Relaxed point defects in HgSi2O4 (R-3m)

Each is one defect in a periodic cell, named by the atoms that it adds and removes. Nearby atoms may have rearranged, and its site needn't be the most stable one. Unless it was free, the lattice is the bulk crystal's, which may come from another functional.

One interstitial H atom (HHg12O48Si24, charge +1), relaxed in r2SCAN:
85
Lattice="6.8321 -3.9445 9.7579 -6.8321 -3.9445 9.7579 0 -7.8891 -9.7579" pbc="T T T"
Hg 2.587 -9.331 -4.453
Hg -2.062 -9.234 -4.491
Hg 0.581 -7.946 -3.295
H -0.561 -6.948 -2.536
O -4.374 -10.373 -1.959
O 4.392 -10.384 -1.979
O -0.004 -2.741 -2.003
Hg -0.18 -9.562 -0.667
Hg -1.787 -6.581 -0.617
Hg 1.808 -6.741 -0.385
O -3.313 -11.805 -0.013
O 3.288 -11.763 -0.013
O -1.73 -3.02 -0.021
Si -3.731 -11.792 1.542
Si 3.715 -11.79 1.543
Si -1.556 -2.653 1.539
Si 1.546 -2.643 1.537
Si -5.293 -9.098 1.553
Si 5.285 -9.107 1.555
O -4.789 -10.609 1.837
O 4.785 -10.617 1.843
O -0.005 -2.317 1.856
O -2.411 -11.591 2.443
O 2.398 -11.588 2.444
O -4.432 -8.056 2.424
O 4.418 -8.057 2.41
O -2.04 -3.899 2.436
O 2.045 -3.897 2.419
O -0.005 -10.69 2.919
O -2.444 -6.437 2.918
O -2.038 -9.029 2.992
O 2.02 -9.019 2.977
O 2.457 -6.424 2.954
O 0.003 -5.488 2.981
Si -1.555 -10.537 3.309
Si 1.548 -10.53 3.31
Si -3.103 -7.85 3.306
Si 3.099 -7.857 3.306
Si -1.547 -5.162 3.305
Si 1.549 -5.15 3.305
O -1.784 -10.878 4.872
O 1.771 -10.849 4.875
O -3.502 -7.877 4.867
O 3.508 -7.914 4.864
O -1.718 -4.814 4.871
O 1.712 -4.754 4.864
Si -1.562 -10.535 6.437
Si 1.557 -10.524 6.441
Si -3.115 -7.856 6.432
Si 3.112 -7.858 6.426
Si -1.544 -5.165 6.437
Si 1.546 -5.145 6.425
O -0.006 -10.228 6.728
O -2.064 -6.665 6.728
O 2.083 -6.64 6.692
O -2.449 -9.261 6.848
O 2.417 -9.238 6.871
O 0.003 -5.052 6.86
O -2.055 -11.806 7.298
O 2.053 -11.788 7.306
O -4.452 -7.648 7.299
O 4.447 -7.65 7.297
O -2.384 -4.098 7.301
O 2.388 -4.074 7.287
O 0.006 -13.373 7.849
O -4.77 -5.08 7.87
O 4.752 -5.092 7.903
Si -1.542 -13.054 8.181
Si 1.556 -13.043 8.181
Si -5.288 -6.583 8.166
Si 5.282 -6.596 8.176
Si -3.715 -3.899 8.181
Si 3.711 -3.896 8.191
O -1.72 -12.712 9.744
O 1.716 -12.692 9.747
O -5.094 -6.924 9.733
Hg -1.767 -9.053 10.285
Hg 1.847 -8.908 10.65
Hg -0.07 -6.369 11.474
O -0.004 -12.92 11.744
O -4.398 -5.31 11.717
O 4.375 -5.32 11.671
Hg -0.168 -9.114 13.267
Hg -2.03 -6.716 13.902
Hg 2.024 -6.722 14.078

One interstitial H atom (HHg12O48Si24, charge -1), loosely relaxed in r2SCAN:
85
Lattice="6.8321 -3.9445 9.7579 -6.8321 -3.9445 9.7579 0 -7.8891 -9.7579" pbc="T T T"
Hg -1.891 -9.331 -4.478
Hg 1.31 -9.272 -4.412
Hg -0.471 -6.528 -3.379
O 4.36 -10.392 -1.975
O -4.323 -10.4 -1.914
O -0.001 -2.777 -1.877
Hg -0.482 -9.252 -1.438
Hg 1.158 -6.51 -0.365
Hg -2.044 -6.586 -0.333
O -5.021 -8.755 0.02
O 5.076 -8.796 0.003
Si 3.768 -11.849 1.534
Si -1.641 -2.736 1.462
Si 1.497 -2.686 1.515
Si -3.777 -11.846 1.62
Si 5.329 -9.174 1.554
Si -5.226 -9.086 1.596
O -0.074 -2.33 1.582
O 4.907 -10.722 1.793
O -4.795 -10.619 1.891
O -2.071 -4.069 2.224
O 2.457 -11.53 2.414
O 1.86 -3.962 2.409
O -2.439 -11.629 2.49
O 4.436 -8.207 2.466
O -4.365 -8.06 2.48
O 2.569 -6.423 2.808
O -0.005 -10.761 2.887
O -1.994 -9.039 2.943
O 1.958 -9.004 2.947
O -2.348 -6.384 2.92
O 0.046 -5.875 3.123
Si -1.553 -10.546 3.298
Si 1.538 -10.531 3.278
Si 3.078 -7.873 3.258
Si -2.979 -7.779 3.304
Si 1.53 -5.269 3.299
Si -1.385 -5.017 3.434
H -0.533 -3.798 3.899
O 3.399 -7.893 4.836
O 1.893 -4.931 4.848
O -1.744 -10.834 4.876
O 1.761 -10.846 4.85
O -3.339 -7.901 4.887
O -2.082 -5.067 4.965
Si -1.54 -10.54 6.446
Si 1.556 -10.545 6.425
Si 3.098 -7.881 6.412
Si 1.552 -5.212 6.395
Si -3.084 -7.899 6.472
Si -1.605 -5.261 6.472
O 0.012 -10.159 6.713
O -0.017 -5.088 6.698
O 2.046 -6.712 6.788
O -2.488 -9.334 6.919
O 2.488 -9.306 6.859
O -2.033 -6.761 6.944
O -4.489 -7.662 7.238
O 4.493 -7.64 7.177
O -1.931 -11.847 7.294
O 1.971 -11.842 7.286
O 2.35 -4.144 7.312
O -2.336 -4.182 7.435
O 4.78 -5.077 7.764
O -4.781 -5.096 7.858
O 0.028 -13.497 7.987
Si 5.252 -6.584 8.125
Si 3.707 -3.928 8.15
Si -1.53 -13.104 8.204
Si 1.578 -13.089 8.228
Si -5.259 -6.611 8.183
Si -3.705 -3.948 8.238
O 4.862 -6.904 9.648
O -4.938 -6.94 9.731
O 3.363 -3.969 9.728
O -3.381 -3.987 9.816
Hg -1.244 -9.202 10.271
Hg 2.017 -9.174 10.296
Hg 0.491 -6.489 11.285
O 0.038 -12.896 11.713
O 4.332 -5.4 11.726
O -4.483 -5.349 11.78
Hg 0.542 -9.262 13.263
Hg -1.215 -6.517 14.232
Hg 2.04 -6.523 14.231

One interstitial H atom (HHg12O48Si24, atomic moments summing to 0.4 μB), loosely relaxed in r2SCAN:
85
Lattice="6.8321 -3.9445 9.7579 -6.8321 -3.9445 9.7579 0 -7.8891 -9.7579" pbc="T T T"
H -1.12 -5.743 -4.461
Hg -2.084 -9.248 -4.397
Hg 1.332 -9.103 -4.232
Hg -0.629 -6.773 -3.178
O 4.361 -10.416 -2.067
O -0.037 -2.841 -2.06
O -4.411 -10.404 -2.037
Hg 0.62 -8.212 -1.093
Hg 0.009 -10.899 -0.353
Hg 2.697 -6.391 -0.301
O 1.668 -2.966 -0.052
O 3.357 -11.79 -0.049
O 5.071 -8.875 -0.037
Si -3.781 -11.829 1.528
Si 3.706 -11.823 1.524
Si 5.254 -9.154 1.542
Si -5.325 -9.148 1.538
Si -1.577 -2.671 1.521
Si 1.51 -2.665 1.524
O -4.843 -10.658 1.865
O 4.773 -10.662 1.876
O -0.035 -2.326 1.863
O -2.422 -11.599 2.355
O 2.351 -11.607 2.363
O -4.446 -8.095 2.374
O 4.377 -8.091 2.369
O -2.055 -3.951 2.368
O 1.991 -3.955 2.353
O -2.443 -6.492 2.835
O -0.032 -10.706 2.928
O 2.389 -6.483 2.881
O -2.08 -9.076 3.048
O 2.013 -9.07 3.05
O -0.03 -5.502 3.069
Si -1.591 -10.595 3.295
Si 1.527 -10.589 3.297
Si -3.136 -7.874 3.275
Si 3.076 -7.877 3.289
Si -1.601 -5.197 3.275
Si 1.538 -5.184 3.286
O -1.826 -11.012 4.836
O 1.762 -10.993 4.843
O -3.57 -7.824 4.828
O 3.507 -7.831 4.84
O -1.891 -4.843 4.824
O 1.818 -4.802 4.829
Si -1.595 -10.593 6.378
Si 1.528 -10.581 6.387
Si -3.133 -7.874 6.38
Si 3.066 -7.874 6.389
Si -1.599 -5.192 6.373
Si 1.532 -5.18 6.372
O -0.036 -10.256 6.635
O -2.477 -9.297 6.728
O -2.044 -6.715 6.677
O 1.984 -6.702 6.669
O -0.035 -5.022 6.691
O 2.393 -9.284 6.76
O -2.065 -11.806 7.322
O 2.006 -11.799 7.322
O -4.438 -7.666 7.298
O 4.361 -7.672 7.316
O -2.433 -4.171 7.297
O 2.356 -4.164 7.308
O -0.028 -13.413 7.818
O -4.851 -5.105 7.81
O 4.772 -5.113 7.834
Si -1.581 -13.101 8.145
Si -5.33 -6.617 8.129
Si 5.257 -6.626 8.14
Si -3.785 -3.936 8.138
Si 3.714 -3.929 8.138
Si 1.52 -13.087 8.152
O 1.698 -12.792 9.724
O 5.105 -6.946 9.711
O -3.439 -3.932 9.711
Hg -0.503 -5.809 10.069
Hg -1.93 -8.45 10.164
Hg 1.295 -8.294 11.182
O -0.035 -12.932 11.712
O -4.408 -5.358 11.707
O 4.333 -5.361 11.675
Hg -1.128 -6.876 13.121
Hg 0.405 -9.649 14.095
Hg 2.032 -6.709 14.065
